Relaxed structures from a DFT study of F on O's site in amorphous In-Ga-Zn oxide (In:Ga:Zn = 1:2:1)

They can include metastable forms and reference structures, such as a clean host or a free molecule. Learned potentials proposed many of the starting structures, and made any amorphous part.

A periodic cell (FGa36In18O98Zn18, charge -1), relaxed in HSE06:
171
Lattice="12.9293 0 0 0 12.9293 0 0 0 12.9293" pbc="T T T"
O 6.179 11.263 0.105
In 5.611 5.249 0.23
Zn 12.513 7.47 0.268
Ga 4.717 12.463 0.412
In 9.388 5.727 0.552
Ga 7.851 11.977 0.622
O 4.394 7.478 0.67
Ga 2.454 10.803 0.681
O 0.873 4.123 0.876
In 5.34 9.364 0.863
O 3.643 4.758 1.041
O 11.403 8.99 0.994
O 0.65 0.599 1.064
Ga 11.991 1.479 1.315
O 10.285 0.9 1.403
O 5.029 0.986 1.502
O 0.973 7.767 1.507
In 2.669 6.693 1.571
O 9.169 7.486 1.572
O 4.085 10.949 1.623
O 1.186 10.773 1.985
O 6.103 4.822 2.256
O 9.19 4.798 2.445
O 7.741 12.356 2.438
O 7.516 2.171 2.512
Ga 10.434 8.62 2.55
O 6.062 8.769 2.643
Ga 0.778 12.485 2.561
Ga 0.857 3.644 2.727
O 12.36 2.452 2.843
Zn 7.761 8.038 2.76
Zn 0.469 9.112 2.766
Zn 9.106 1.098 2.89
Ga 7.607 3.949 2.886
O 8.966 9.686 2.851
Ga 6.093 1.081 3.061
O 2.485 2.953 3.249
In 4.229 4.398 3.226
Zn 3.684 11.506 3.439
O 3.181 6.176 3.502
O 11.082 7.066 3.482
O 12.173 12.712 3.511
O 0.415 5.073 3.75
Ga 8.201 11.052 3.723
O 4.926 2.504 3.839
Ga 9.653 5.912 3.812
O 11.708 9.529 3.819
O 2.135 12.846 3.772
O 4.716 0.052 4.104
Ga 3.28 1.464 4.083
O 8.383 7.127 4.393
O 3.829 9.905 4.414
Ga 11.802 1.503 4.498
O 0.908 8.138 4.502
Ga 5.521 9.01 4.466
O 9.971 1.643 4.565
O 6.633 10.605 4.594
O 7.687 4.068 4.728
O 9.432 11.862 4.804
Ga 11.971 7.852 4.935
O 6.98 0.952 4.958
In 11.471 11.279 4.956
Zn 12.008 4.672 5.133
In 1.707 6.117 5.056
O 10.158 4.958 5.287
O 4.871 4.872 5.397
Zn 4.92 6.813 5.352
O 12.617 2.88 5.49
In 6.119 2.965 5.506
In 2.344 9.25 5.607
In 5.951 12.17 5.75
Zn 1.284 12.687 5.756
O 2.458 1.501 5.894
O 0.86 10.739 5.876
O 12.274 0.305 5.99
In 8.794 0.613 5.987
O 12.644 6.414 6.093
Ga 8.792 7.541 6.118
O 3.03 7.334 6.241
O 10.583 8.21 6.184
Ga 8.698 4.335 6.333
O 2.06 4.464 6.348
Ga 1.205 2.878 6.457
F 5.42 9.616 6.798
O 4.739 2.439 7.011
Zn 3.844 4.321 6.989
O 8.186 6.035 7.022
O 11.07 11.139 7.025
O 7.373 3.084 7.166
O 8.137 8.862 7.201
O 7.544 12.262 7.158
O 4.494 12.352 7.168
Ga 3.619 1.005 7.386
Ga 11.347 12.894 7.581
O 9.889 1.103 7.749
O 2.775 9.603 7.774
O 1.796 12.595 7.765
O 9.63 4.155 8.015
In 12.362 6.967 8.045
In 10.274 9.372 7.956
In 0.915 10.719 8.028
Ga 6.552 8.431 8.138
O 0.855 2.56 8.232
O 4.996 7.306 8.188
Ga 3.164 7.762 8.161
Zn 4.447 10.701 8.199
Ga 6.05 3.093 8.538
O 1.536 6.915 8.578
O 12.435 9.217 8.562
Ga 7.727 11.314 8.661
Ga 8.502 5.631 8.825
Ga 9.768 2.598 8.948
O 4.433 4.217 8.881
O 10.509 7.42 8.932
Ga 1.184 0.887 9.032
O 6.392 10.068 9.055
O 12.368 12.877 9.073
O 3.08 1.403 9.177
O 9.388 10.724 9.232
O 5.849 1.484 9.361
O 7.361 7.201 9.364
Zn 12.889 3.734 9.544
O 7.035 4.506 9.533
Zn 5.491 5.859 9.487
O 12.272 5.601 9.731
O 11.381 2.57 9.839
Zn 4.307 0.264 10.133
Zn 3.165 3.228 10.06
O 4.185 11.186 10.137
O 3.227 8.218 10.214
O 1.178 10.518 10.201
O 8.611 2.437 10.445
Ga 12.568 9.51 10.435
O 7.627 12.024 10.416
O 9.284 5.47 10.5
In 1.206 6.385 10.522
Ga 11.921 1.011 10.674
Ga 10.784 6.6 10.668
Ga 2.867 10 10.684
O 1.574 4.261 10.754
O 0.816 1.096 10.86
In 7.059 1.059 10.924
Ga 9.61 11.533 10.909
Zn 6.11 10.652 10.988
O 12.661 7.846 11.214
O 10.391 0.226 11.255
Ga 7.911 4.157 11.293
O 4.957 6.08 11.314
In 7.595 7.609 11.343
O 11.192 10.361 11.265
O 9.636 7.937 11.66
O 5.167 0.548 11.797
Ga 3.85 7.44 11.799
O 6.068 8.876 11.854
O 3.15 2.65 12.132
O 6.282 3.464 12.142
O 2.285 6.304 12.283
Zn 1.881 1.064 12.472
In 9.623 1.833 12.549
O 7.504 5.923 12.508
O 2.975 9.509 12.453
O 11.759 2.33 12.58
Ga 2.338 4.282 12.634
O 11.367 5.898 12.571
Ga 10.254 9.41 12.585
O 9.004 10.809 12.604
O 9.133 3.81 12.705
O 2.901 12.364 12.747
O 7.919 0.681 12.757
Zn 12.138 4.169 12.753
Zn 4.986 2.246 12.868
